Relaxed structures: P4/nmm SnO(001) on I-43m Ca4Al6O13(100)

5 cells of SnO(001) on 1 of Ca4Al6O13(100), with [2-10] along [001]; the film is strained by +3.5% and +3.5% in the plane and −0.7% along its normal. The learned potential PET-MAD placed the film on the substrate, for up to three pairs of terminations. DFT then relaxed up to 6 Å on each side of the interface, with the rest of the substrate held and the rest of the film rigid, and the same atoms of each slab alone.

The interface (30 Al, 20 Ca, 115 O and 50 Sn atoms), relaxed in r2SCAN+rVV10:
215
Lattice="8.7841 0 0 0 8.7841 0 0 0 60.48" pbc="T T F"
O 0.798 2.04 7.115
Ca 3.032 1.887 7.192
Al 0.293 3.564 7.685
O 1.289 4.854 8.117
O 4.991 1.2 8.212
Ca 7.353 1.173 8.315
O 7.483 3.464 8.274
O 5.714 5.687 8.774
O 3.197 3.094 8.939
Al 2.229 4.425 9.521
Al 6.621 4.373 9.495
Al 4.478 2.107 9.631
Al 4.611 6.43 9.787
O 8.444 0.33 9.963
O 3.149 5.717 10.289
O 5.654 3.172 10.372
O 1.282 3.696 10.817
O 7.582 5.138 10.752
O 3.624 1.178 10.853
O 5.221 7.58 10.875
Ca 1.317 1.418 10.962
Ca 7.533 7.421 10.981
Al 0.001 4.402 11.775
Al 4.389 8.777 11.866
Ca 5.776 3.036 12.634
Ca 2.992 5.713 12.639
O 5.582 0.815 12.838
O 8.02 3.184 12.776
O 0.766 5.644 12.753
O 3.183 7.943 12.821
O 1.229 1.229 13.223
O 7.555 7.555 13.223
Al 2.196 0 14.01
Al 6.588 0 14.01
Al 0 2.196 14.01
O 4.392 4.392 14.01
Al 0 6.588 14.01
O 7.555 1.229 14.797
O 1.229 7.555 14.797
O 3.163 0.787 15.24
O 0.787 3.163 15.24
O 7.997 5.621 15.24
O 5.621 7.997 15.24
Ca 3.043 3.043 15.36
Ca 5.742 5.742 15.36
Al 4.392 0 16.206
Al 0 4.392 16.206
Ca 7.434 1.349 17.053
Ca 1.349 7.434 17.053
O 5.179 1.229 17.173
O 7.555 3.605 17.173
O 1.229 5.179 17.173
O 3.605 7.555 17.173
O 3.163 3.163 17.615
O 5.621 5.621 17.615
O 0 0 18.402
Al 4.392 2.196 18.402
Al 2.196 4.392 18.402
Al 6.588 4.392 18.402
Al 4.392 6.588 18.402
O 5.621 3.163 19.189
O 3.163 5.621 19.189
O 3.605 1.229 19.632
O 1.229 3.605 19.632
O 7.555 5.179 19.632
O 5.179 7.555 19.632
Ca 1.349 1.349 19.752
Ca 7.434 7.434 19.752
Al 4.392 0 20.598
Al 0 4.392 20.598
Ca 5.742 3.043 21.445
Ca 3.043 5.742 21.445
O 5.621 0.787 21.565
O 7.997 3.163 21.565
O 0.787 5.621 21.565
O 3.163 7.997 21.565
O 1.229 1.229 22.007
O 7.555 7.555 22.007
Al 2.196 0 22.794
Al 6.588 0 22.794
Al 0 2.196 22.794
O 4.392 4.392 22.794
Al 0 6.588 22.794
O 7.555 1.229 23.581
O 1.229 7.555 23.581
O 3.167 0.818 23.983
O 0.799 3.185 24.015
O 5.59 7.939 23.987
Ca 5.811 5.694 24.117
O 8.049 5.676 24.078
Ca 3.037 3.034 24.278
Al 4.375 8.777 24.927
Al 0.038 4.408 25.009
O 5.135 1.272 25.822
Ca 7.455 1.453 25.835
Ca 1.191 7.438 25.831
O 7.503 3.715 25.901
O 1.257 5.111 26.05
O 3.539 7.623 25.977
O 5.497 5.578 26.415
O 2.994 3.015 26.666
O 0.336 0.394 26.845
Al 4.113 6.384 26.99
Al 4.404 2.083 27.18
Al 6.556 4.399 27.208
Al 2.085 4.368 27.416
O 5.761 2.972 27.839
O 3.069 5.645 28.069
Ca 1.703 1.353 28.217
O 3.932 1.096 28.537
O 7.43 5.029 28.553
O 1.125 3.558 28.657
Al 8.401 3.941 29.407
Ca 5.756 1.741 29.649
O 7.858 2.518 30.31
Sn 0.657 1.699 31.541
Sn 2.963 6.844 31.932
Sn 6.449 8.444 31.938
Sn 4.614 3.452 32.012
Sn 8.213 5.096 31.998
O 8.18 0.621 32.907
O 5.602 1.546 32.903
O 0.241 3.266 32.956
O 1.13 5.88 33.046
O 7.352 6.792 33.009
O 4.803 7.694 33.049
O 3.072 2.559 33.131
O 6.435 4.238 33.059
O 3.807 5.151 33.117
O 2.191 8.399 33.158
Sn 3.79 0.73 34.107
Sn 7.247 2.389 34.08
Sn 0.417 7.725 34.13
Sn 2.034 4.129 34.158
Sn 5.579 5.984 34.201
Sn 1.187 1.553 36.63
Sn 4.7 3.31 36.63
Sn 8.214 5.067 36.63
Sn 2.943 6.824 36.63
Sn 6.457 8.581 36.63
O 8.213 0.672 37.742
O 5.578 1.552 37.744
O 2.942 2.429 37.742
O 0.308 3.309 37.744
O 6.456 4.186 37.742
O 3.821 5.066 37.744
O 1.185 5.943 37.742
O 7.335 6.823 37.744
O 4.699 7.7 37.742
O 2.065 8.579 37.744
Sn 3.821 0.675 38.853
Sn 7.335 2.432 38.853
Sn 2.065 4.188 38.853
Sn 5.578 5.945 38.853
Sn 0.308 7.702 38.853
Sn 1.187 1.553 41.367
Sn 4.7 3.31 41.367
Sn 8.214 5.067 41.367
Sn 2.943 6.824 41.367
Sn 6.457 8.581 41.367
O 8.213 0.672 42.479
O 5.578 1.552 42.481
O 2.942 2.429 42.479
O 0.308 3.309 42.481
O 6.456 4.186 42.479
O 3.821 5.066 42.481
O 1.185 5.943 42.479
O 7.335 6.823 42.481
O 4.699 7.7 42.479
O 2.065 8.579 42.481
Sn 3.821 0.675 43.59
Sn 7.335 2.432 43.59
Sn 2.065 4.188 43.59
Sn 5.578 5.945 43.59
Sn 0.308 7.702 43.59
Sn 1.187 1.553 46.105
Sn 4.7 3.31 46.105
Sn 8.214 5.067 46.105
Sn 2.943 6.824 46.105
Sn 6.457 8.581 46.105
O 8.213 0.672 47.217
O 5.578 1.552 47.218
O 2.942 2.429 47.217
O 0.308 3.309 47.218
O 6.456 4.186 47.217
O 3.821 5.066 47.218
O 1.185 5.943 47.217
O 7.335 6.823 47.218
O 4.699 7.7 47.217
O 2.065 8.579 47.218
Sn 3.821 0.675 48.327
Sn 7.335 2.432 48.327
Sn 2.065 4.188 48.327
Sn 5.578 5.945 48.327
Sn 0.308 7.702 48.327
Sn 1.194 1.558 50.971
Sn 4.708 3.314 50.971
Sn 8.222 5.071 50.971
Sn 2.951 6.828 50.971
Sn 6.465 8.585 50.971
O 8.219 0.677 52.083
O 5.585 1.556 52.086
O 2.948 2.434 52.083
O 0.314 3.313 52.086
O 6.462 4.191 52.083
O 3.828 5.07 52.086
O 1.192 5.947 52.083
O 7.341 6.827 52.086
O 4.705 7.704 52.083
O 2.071 8.584 52.086
Sn 3.831 0.678 53.197
Sn 7.344 2.435 53.197
Sn 2.074 4.192 53.197
Sn 5.587 5.949 53.197
Sn 0.317 7.705 53.197

The strained slab of P4/nmm SnO(001) alone (50 O and 50 Sn atoms), relaxed in r2SCAN+rVV10:
100
Lattice="8.7841 0 0 0 8.7841 0 0 0 34.56" pbc="T T F"
Sn 1.157 1.545 6.629
Sn 4.671 3.302 6.629
Sn 8.185 5.059 6.629
Sn 2.914 6.816 6.629
Sn 6.428 8.573 6.629
O 8.184 0.667 7.742
O 5.549 1.545 7.743
O 2.914 2.424 7.742
O 0.278 3.302 7.742
O 6.428 4.18 7.742
O 3.792 5.059 7.742
O 1.157 5.938 7.742
O 7.306 6.816 7.743
O 4.671 7.694 7.742
O 2.035 8.572 7.742
Sn 3.792 0.667 8.853
Sn 7.306 2.424 8.853
Sn 2.035 4.181 8.853
Sn 5.549 5.938 8.853
Sn 0.279 7.694 8.853
Sn 1.153 1.543 11.426
Sn 4.667 3.3 11.426
Sn 8.18 5.057 11.426
Sn 2.91 6.814 11.426
Sn 6.423 8.57 11.426
O 8.179 0.662 12.538
O 5.545 1.542 12.54
O 2.909 2.419 12.538
O 0.274 3.299 12.54
O 6.422 4.176 12.538
O 3.788 5.056 12.54
O 1.152 5.933 12.538
O 7.301 6.812 12.54
O 4.665 7.69 12.538
O 2.031 8.569 12.54
Sn 3.788 0.665 13.649
Sn 7.301 2.421 13.649
Sn 2.031 4.178 13.649
Sn 5.545 5.935 13.649
Sn 0.274 7.692 13.649
Sn 1.153 1.543 16.164
Sn 4.667 3.3 16.164
Sn 8.18 5.057 16.164
Sn 2.91 6.814 16.164
Sn 6.423 8.57 16.164
O 8.179 0.662 17.276
O 5.545 1.542 17.277
O 2.909 2.419 17.276
O 0.274 3.299 17.277
O 6.422 4.176 17.276
O 3.788 5.056 17.277
O 1.152 5.933 17.276
O 7.301 6.812 17.277
O 4.665 7.69 17.276
O 2.031 8.569 17.277
Sn 3.788 0.665 18.386
Sn 7.301 2.421 18.386
Sn 2.031 4.178 18.386
Sn 5.545 5.935 18.386
Sn 0.274 7.692 18.386
Sn 1.153 1.543 20.901
Sn 4.667 3.3 20.901
Sn 8.18 5.057 20.901
Sn 2.91 6.814 20.901
Sn 6.423 8.57 20.901
O 8.179 0.662 22.013
O 5.545 1.542 22.015
O 2.909 2.419 22.013
O 0.274 3.299 22.015
O 6.422 4.176 22.013
O 3.788 5.056 22.015
O 1.152 5.933 22.013
O 7.301 6.812 22.015
O 4.665 7.69 22.013
O 2.031 8.569 22.015
Sn 3.788 0.665 23.124
Sn 7.301 2.421 23.124
Sn 2.031 4.178 23.124
Sn 5.545 5.935 23.124
Sn 0.274 7.692 23.124
Sn 1.161 1.548 25.767
Sn 4.674 3.304 25.767
Sn 8.188 5.061 25.767
Sn 2.917 6.818 25.767
Sn 6.431 8.575 25.767
O 8.185 0.667 26.879
O 5.551 1.546 26.883
O 2.915 2.424 26.879
O 0.281 3.303 26.883
O 6.428 4.18 26.879
O 3.794 5.06 26.883
O 1.158 5.937 26.879
O 7.308 6.817 26.883
O 4.672 7.694 26.879
O 2.037 8.573 26.883
Sn 3.797 0.668 27.994
Sn 7.311 2.425 27.994
Sn 2.04 4.182 27.994
Sn 5.554 5.939 27.994
Sn 0.283 7.695 27.994
